Relaxed structures: CdScAsS

In CdScAsS, a fraction x of the S atoms was replaced by Se. Every composition used one cell of 12 atoms with 3 of these sites, and the atoms and the lattice relaxed.

CdScAsS (R3m), relaxed in r2SCAN (our DFT code):
{"group": "R3m", "cell": {"a": 4.242, "c": 20.696}, "sites": [["As", "3a", 0, 0, 0.8733], ["Cd", "3a", 0, 0, 0.9989], ["S", "3a", 0, 0, 0.3775], ["Sc", "3a", 0, 0, 0.4973]]}

CdScAsS (started in R3m), relaxed in mBEEF (VASP):
{"group": "Cm", "cell": {"a": 7.399, "b": 4.272, "c": 7.374, "beta": 109.55}, "sites": [["As", "2a", 0.1264, 0, 0.3795], ["Cd", "2a", 0.0019, 0, 0.0056], ["S", "2a", 0.1222, 0.5, 0.8667], ["Sc", "2a", 0.0026, 0.5, 0.5079]]}

CdScAsS (started in R3m), relaxed in LDA (CP2K):
{"group": "Cm", "cell": {"a": 7.225, "b": 4.173, "c": 7.208, "beta": 109.54}, "sites": [["As", "2a", 0.3734, 0.5, 0.62], ["Cd", "2a", 0.4989, 0.5, 0.9971], ["S", "2a", 0.3774, 0, 0.132], ["Sc", "2a", 0.4971, 0, 0.4912]]}

Cd3Sc3As3SeS2 (Cm), relaxed in mBEEF (VASP):
{"group": "Cm", "cell": {"a": 7.447, "b": 12.916, "c": 7.408, "beta": 109.58}, "sites": [["As", "2a", 0.125, 0, 0.3792], ["As", "4b", 0.1296, 0.3311, 0.382], ["Cd", "2a", 0.0068, 0, 0.0064], ["Cd", "4b", 0.499, 0.1714, 0.0099], ["S", "4b", 0.1223, 0.1663, 0.8676], ["Sc", "2a", 0.4979, 0, 0.4903], ["Sc", "4b", 0.0046, 0.1659, 0.5097], ["Se", "2a", 0.1189, 0.5, 0.8646]]}

Cd3Sc3As3SeS2 (Cm), relaxed in LDA (CP2K):
{"group": "Cm", "cell": {"a": 7.276, "b": 12.609, "c": 7.247, "beta": 109.54}, "sites": [["As", "2a", 0.3753, 0.5, 0.6185], ["As", "4b", 0.3714, 0.1687, 0.6183], ["Cd", "2a", 0.4901, 0.5, 0.9939], ["Cd", "4b", 0.002, 0.3282, 0.9938], ["S", "4b", 0.377, 0.3337, 0.1321], ["Sc", "2a", 0.0019, 0.5, 0.507], ["Sc", "4b", 0.4968, 0.3336, 0.4902], ["Se", "2a", 0.3786, 0, 0.1332]]}

Cd3Sc3As3Se2S (Cm), relaxed in PBEsol (our DFT code) (doubtful: it relaxed to a cell whose proportions differ from the given one's by over 8%):
{"group": "Cm", "cell": {"a": 7.383, "b": 12.792, "c": 7.348, "beta": 109.55}, "sites": [["As", "2a", 0.0367, 0.5, 0.6179], ["As", "4b", 0.0403, 0.1645, 0.6178], ["Cd", "2a", 0.1725, 0.5, 0.9915], ["Cd", "4b", 0.1597, 0.1611, 0.9913], ["S", "2a", 0.0432, 0, 0.1312], ["Sc", "2a", 0.163, 0, 0.4882], ["Sc", "4b", 0.1679, 0.3331, 0.5049], ["Se", "4b", 0.0446, 0.3328, 0.1323]]}

CdScAsSe (started in R3m), relaxed in mBEEF (VASP):
{"group": "Cm", "cell": {"a": 7.552, "b": 4.358, "c": 7.507, "beta": 109.6}, "sites": [["As", "2a", 0.3726, 0.5, 0.6169], ["Cd", "2a", 0.4948, 0.5, 0.9855], ["Sc", "2a", 0.0018, 0.5, 0.5043], ["Se", "2a", 0.3776, 0, 0.1337]]}

CdScAsSe (started in R3m), relaxed in LDA (CP2K):
{"group": "Cm", "cell": {"a": 7.382, "b": 4.262, "c": 7.33, "beta": 109.63}, "sites": [["As", "2a", 0.3716, 0.5, 0.6148], ["Cd", "2a", 0.4958, 0.5, 0.9873], ["Sc", "2a", 0.0016, 0.5, 0.5048], ["Se", "2a", 0.3778, 0, 0.1335]]}
